Relaxed structures from a DFT study of CHCHC(O)CCHC adsorbed on Mo(110)

They can include metastable forms and reference structures, such as a clean host or a free molecule. Learned potentials proposed many of the starting structures, and made any amorphous part.

A slab (C6H3Mo64O), relaxed in rev-vdW-DF2 with the first 32 atoms held:
74
Lattice="10.9074 0 0 -3.6358 10.2836 0 0 0 22.5" pbc="T T F"
Mo 0 0 6
Mo 2.727 0 6
Mo 5.454 0 6
Mo 8.181 0 6
Mo -0.909 2.571 6
Mo 1.818 2.571 6
Mo 4.545 2.571 6
Mo 7.272 2.571 6
Mo -1.818 5.142 6
Mo 0.909 5.142 6
Mo 3.636 5.142 6
Mo 6.363 5.142 6
Mo -2.727 7.713 6
Mo 0 7.713 6
Mo 2.727 7.713 6
Mo 5.454 7.713 6
Mo 0.909 1.285 8.226
Mo 3.636 1.285 8.226
Mo 6.363 1.285 8.226
Mo 9.089 1.285 8.226
Mo 0 3.856 8.226
Mo 2.727 3.856 8.226
Mo 5.454 3.856 8.226
Mo 8.181 3.856 8.226
Mo -0.909 6.427 8.226
Mo 1.818 6.427 8.226
Mo 4.545 6.427 8.226
Mo 7.272 6.427 8.226
Mo -1.818 8.998 8.226
Mo 0.909 8.998 8.226
Mo 3.636 8.998 8.226
Mo 6.363 8.998 8.226
Mo -1.789 5.171 10.418
Mo 0.916 5.163 10.435
Mo -2.701 7.735 10.423
Mo 4.515 10.277 10.439
Mo 2.72 0.003 10.459
Mo 10.9 0.003 10.466
Mo 1.802 2.574 10.479
Mo 4.547 2.552 10.462
Mo 7.269 2.559 10.521
Mo 9.992 2.582 10.504
Mo 3.63 5.129 10.472
Mo 6.373 5.134 10.47
Mo 0.012 7.727 10.455
Mo 2.718 7.709 10.464
Mo 5.462 7.699 10.455
Mo 1.806 10.28 10.458
Mo 3.641 1.286 12.592
Mo 2.692 3.847 12.604
Mo -0.874 6.44 12.555
Mo 1.771 6.382 12.61
Mo 7.256 6.409 12.622
Mo -1.845 8.984 12.577
Mo 0.909 9.013 12.589
Mo 3.609 8.958 12.571
Mo 6.341 8.988 12.584
Mo 9.115 1.096 12.708
Mo 0.902 1.254 12.661
Mo 6.331 1.291 12.711
Mo 0.009 3.798 12.708
Mo 5.397 3.783 12.671
Mo 8.26 3.995 12.704
Mo 4.459 6.435 12.713
C 5.812 5.668 13.968
C -0.444 2.195 14.187
O 7.802 1.349 14.326
C 6.878 3.545 14.316
C 8 2.693 14.542
C 9.407 3.16 14.607
C 6.919 4.981 14.592
H 0.191 1.802 15.009
H -1.278 3.897 15.393
H 7.454 5.39 15.464

A slab (C6H3Mo64O), relaxed in rev-vdW-DF2 with the first 32 atoms held:
74
Lattice="10.9074 0 0 -3.6358 10.2836 0 0 0 22.5" pbc="T T F"
Mo 0 0 6
Mo 2.727 0 6
Mo 5.454 0 6
Mo 8.181 0 6
Mo -0.909 2.571 6
Mo 1.818 2.571 6
Mo 4.545 2.571 6
Mo 7.272 2.571 6
Mo -1.818 5.142 6
Mo 0.909 5.142 6
Mo 3.636 5.142 6
Mo 6.363 5.142 6
Mo -2.727 7.713 6
Mo 0 7.713 6
Mo 2.727 7.713 6
Mo 5.454 7.713 6
Mo 0.909 1.285 8.226
Mo 3.636 1.285 8.226
Mo 6.363 1.285 8.226
Mo 9.089 1.285 8.226
Mo 0 3.856 8.226
Mo 2.727 3.856 8.226
Mo 5.454 3.856 8.226
Mo 8.181 3.856 8.226
Mo -0.909 6.427 8.226
Mo 1.818 6.427 8.226
Mo 4.545 6.427 8.226
Mo 7.272 6.427 8.226
Mo -1.818 8.998 8.226
Mo 0.909 8.998 8.226
Mo 3.636 8.998 8.226
Mo 6.363 8.998 8.226
Mo 2.723 0.004 10.438
Mo 4.519 2.537 10.405
Mo -2.7 7.727 10.431
Mo 4.54 10.259 10.45
Mo 10.893 0.01 10.457
Mo 7.25 2.542 10.463
Mo 1.806 2.58 10.45
Mo 9.96 2.577 10.474
Mo 3.637 5.144 10.491
Mo 6.38 5.133 10.463
Mo 9.085 5.137 10.51
Mo 0.922 5.176 10.464
Mo 0.037 7.722 10.451
Mo 2.758 7.7 10.485
Mo 5.468 7.703 10.472
Mo 1.826 10.27 10.466
Mo 0.986 1.228 12.603
Mo 3.635 1.292 12.59
Mo 6.377 1.282 12.589
Mo 5.355 3.738 12.617
Mo 0.076 3.776 12.627
Mo 2.693 3.834 12.619
Mo 7.353 6.619 12.645
Mo 0.943 9.02 12.561
Mo 3.674 8.966 12.607
Mo -1.799 9.061 12.59
Mo 6.35 9.071 12.608
Mo 9.102 1.333 12.66
Mo 1.837 6.354 12.713
Mo 4.63 6.367 12.669
Mo -0.855 6.532 12.661
Mo 8.063 3.907 12.857
C 6.373 5.114 13.797
C 9.532 2.936 14.163
C 8.724 5.643 14.173
C -0.808 5.278 14.58
O 0.099 6.282 14.574
H 9.519 1.917 14.673
C 7.499 5.08 14.703
C -0.492 3.885 14.813
H 0.275 3.612 15.543
H 7.451 4.697 15.732

A slab (C6H3Mo64O), relaxed in rev-vdW-DF2 with the first 32 atoms held:
74
Lattice="10.9074 0 0 -3.6358 10.2836 0 0 0 22.5" pbc="T T F"
Mo 0 0 6
Mo 2.727 0 6
Mo 5.454 0 6
Mo 8.181 0 6
Mo -0.909 2.571 6
Mo 1.818 2.571 6
Mo 4.545 2.571 6
Mo 7.272 2.571 6
Mo -1.818 5.142 6
Mo 0.909 5.142 6
Mo 3.636 5.142 6
Mo 6.363 5.142 6
Mo -2.727 7.713 6
Mo 0 7.713 6
Mo 2.727 7.713 6
Mo 5.454 7.713 6
Mo 0.909 1.285 8.226
Mo 3.636 1.285 8.226
Mo 6.363 1.285 8.226
Mo 9.089 1.285 8.226
Mo 0 3.856 8.226
Mo 2.727 3.856 8.226
Mo 5.454 3.856 8.226
Mo 8.181 3.856 8.226
Mo -0.909 6.427 8.226
Mo 1.818 6.427 8.226
Mo 4.545 6.427 8.226
Mo 7.272 6.427 8.226
Mo -1.818 8.998 8.226
Mo 0.909 8.998 8.226
Mo 3.636 8.998 8.226
Mo 6.363 8.998 8.226
Mo 1.807 2.549 10.435
Mo 4.518 2.539 10.42
Mo 5.481 7.718 10.434
Mo -3.619 10.28 10.448
Mo 1.805 10.276 10.447
Mo 8.178 0.002 10.452
Mo 7.263 2.571 10.486
Mo 9.988 2.591 10.483
Mo 0.916 5.138 10.482
Mo 3.631 5.138 10.492
Mo -1.824 5.165 10.453
Mo 6.37 5.157 10.512
Mo -2.712 7.716 10.452
Mo 0.003 7.713 10.46
Mo 2.728 7.708 10.465
Mo -0.908 10.268 10.46
Mo 0.95 1.319 12.6
Mo 3.644 1.267 12.566
Mo 0.001 3.869 12.603
Mo -0.923 6.404 12.597
Mo -1.814 8.988 12.589
Mo 0.926 9.012 12.596
Mo 3.657 8.997 12.58
Mo 6.403 9.015 12.576
Mo 9.21 1.199 12.662
Mo 6.389 1.286 12.662
Mo 5.361 3.766 12.651
Mo 2.707 3.902 12.688
Mo 8.177 3.855 12.728
Mo 7.292 6.438 12.671
Mo 1.814 6.461 12.656
Mo 4.523 6.611 12.715
C 7.9 2.061 13.967
C 3.133 5.527 14.172
C 6.601 4 14.348
O 5.834 6.299 14.338
C 4.16 4.549 14.602
C 5.571 4.963 14.561
C 7.525 3.086 14.883
H 2.467 5.899 14.981
H 3.916 3.781 15.351
H 8.024 3.238 15.851

A slab (C6H3Mo64O), relaxed in rev-vdW-DF2 with the first 32 atoms held:
74
Lattice="10.9074 0 0 -3.6358 10.2836 0 0 0 22.5" pbc="T T F"
Mo 0 0 6
Mo 2.727 0 6
Mo 5.454 0 6
Mo 8.181 0 6
Mo -0.909 2.571 6
Mo 1.818 2.571 6
Mo 4.545 2.571 6
Mo 7.272 2.571 6
Mo -1.818 5.142 6
Mo 0.909 5.142 6
Mo 3.636 5.142 6
Mo 6.363 5.142 6
Mo -2.727 7.713 6
Mo 0 7.713 6
Mo 2.727 7.713 6
Mo 5.454 7.713 6
Mo 0.909 1.285 8.226
Mo 3.636 1.285 8.226
Mo 6.363 1.285 8.226
Mo 9.089 1.285 8.226
Mo 0 3.856 8.226
Mo 2.727 3.856 8.226
Mo 5.454 3.856 8.226
Mo 8.181 3.856 8.226
Mo -0.909 6.427 8.226
Mo 1.818 6.427 8.226
Mo 4.545 6.427 8.226
Mo 7.272 6.427 8.226
Mo -1.818 8.998 8.226
Mo 0.909 8.998 8.226
Mo 3.636 8.998 8.226
Mo 6.363 8.998 8.226
Mo 6.397 5.178 10.408
Mo 5.418 7.699 10.429
Mo 7.237 10.253 10.427
Mo 5.438 0.01 10.478
Mo 8.162 0.004 10.495
Mo -0.895 2.568 10.498
Mo 1.822 2.6 10.453
Mo 4.53 2.581 10.458
Mo 7.265 2.576 10.477
Mo -1.79 5.131 10.466
Mo 0.929 5.141 10.475
Mo 3.659 5.157 10.451
Mo 0.004 7.703 10.456
Mo 2.727 7.714 10.463
Mo 8.171 7.718 10.473
Mo -0.935 10.271 10.453
Mo 0.892 1.274 12.611
Mo 8.987 1.338 12.634
Mo 5.496 3.949 12.604
Mo 8.183 3.854 12.613
Mo -0.893 6.403 12.622
Mo 1.82 6.388 12.604
Mo 4.546 6.442 12.589
Mo 7.27 6.439 12.578
Mo -1.783 8.959 12.63
Mo 0.903 8.952 12.62
Mo 3.624 9.021 12.606
Mo 3.62 1.128 12.671
Mo 6.312 1.311 12.679
Mo 2.702 3.799 12.678
Mo 6.369 8.99 12.653
Mo -0.102 3.935 12.86
C 4.404 2.747 13.823
C -3.253 9.941 14.118
C 2.091 2.117 14.208
C -0.121 0.972 14.547
C 0.697 2.162 14.677
C 3.285 2.689 14.726
H -2.42 9.494 14.738
H 9.711 1.105 14.831
O 0.113 3.364 14.819
H 3.333 3.048 15.765

A slab (C6H3Mo64O), relaxed in rev-vdW-DF2 with the first 32 atoms held:
74
Lattice="10.9074 0 0 -3.6358 10.2836 0 0 0 22.5" pbc="T T F"
Mo 0 0 6
Mo 2.727 0 6
Mo 5.454 0 6
Mo 8.181 0 6
Mo -0.909 2.571 6
Mo 1.818 2.571 6
Mo 4.545 2.571 6
Mo 7.272 2.571 6
Mo -1.818 5.142 6
Mo 0.909 5.142 6
Mo 3.636 5.142 6
Mo 6.363 5.142 6
Mo -2.727 7.713 6
Mo 0 7.713 6
Mo 2.727 7.713 6
Mo 5.454 7.713 6
Mo 0.909 1.285 8.226
Mo 3.636 1.285 8.226
Mo 6.363 1.285 8.226
Mo 9.089 1.285 8.226
Mo 0 3.856 8.226
Mo 2.727 3.856 8.226
Mo 5.454 3.856 8.226
Mo 8.181 3.856 8.226
Mo -0.909 6.427 8.226
Mo 1.818 6.427 8.226
Mo 4.545 6.427 8.226
Mo 7.272 6.427 8.226
Mo -1.818 8.998 8.226
Mo 0.909 8.998 8.226
Mo 3.636 8.998 8.226
Mo 6.363 8.998 8.226
Mo 9.086 5.12 10.433
Mo 5.452 7.689 10.436
Mo 8.17 7.681 10.444
Mo 5.449 0.027 10.467
Mo -0.911 2.581 10.454
Mo 1.853 2.572 10.451
Mo 4.556 2.575 10.463
Mo 7.279 2.572 10.469
Mo 0.907 5.149 10.454
Mo 6.363 5.128 10.464
Mo 3.638 5.15 10.454
Mo -0.014 7.709 10.474
Mo 2.723 7.73 10.468
Mo -3.632 10.277 10.471
Mo -0.897 10.279 10.489
Mo 4.552 10.281 10.48
Mo 6.379 1.267 12.622
Mo 0.936 1.422 12.594
Mo -0.011 3.918 12.588
Mo 2.753 3.893 12.589
Mo 5.459 3.857 12.577
Mo 8.207 3.857 12.615
Mo 1.906 6.374 12.605
Mo 7.276 6.392 12.57
Mo 4.565 6.464 12.596
Mo 3.619 9.006 12.604
Mo 9.069 1.331 12.716
Mo -0.872 6.414 12.658
Mo -1.861 8.883 12.683
Mo 0.978 8.956 12.693
Mo 6.402 9.015 12.656
Mo 3.627 1.339 12.783
C 10.413 0.383 13.928
C 1.978 0.222 14.084
C -0.45 7.953 14.157
C -2.983 10.027 14.541
C 3.316 0.053 14.678
H -0.405 6.938 14.668
O 4.023 1.164 14.848
C 0.219 9.009 14.872
H -3.051 9.54 15.526
H 0.973 8.843 15.648
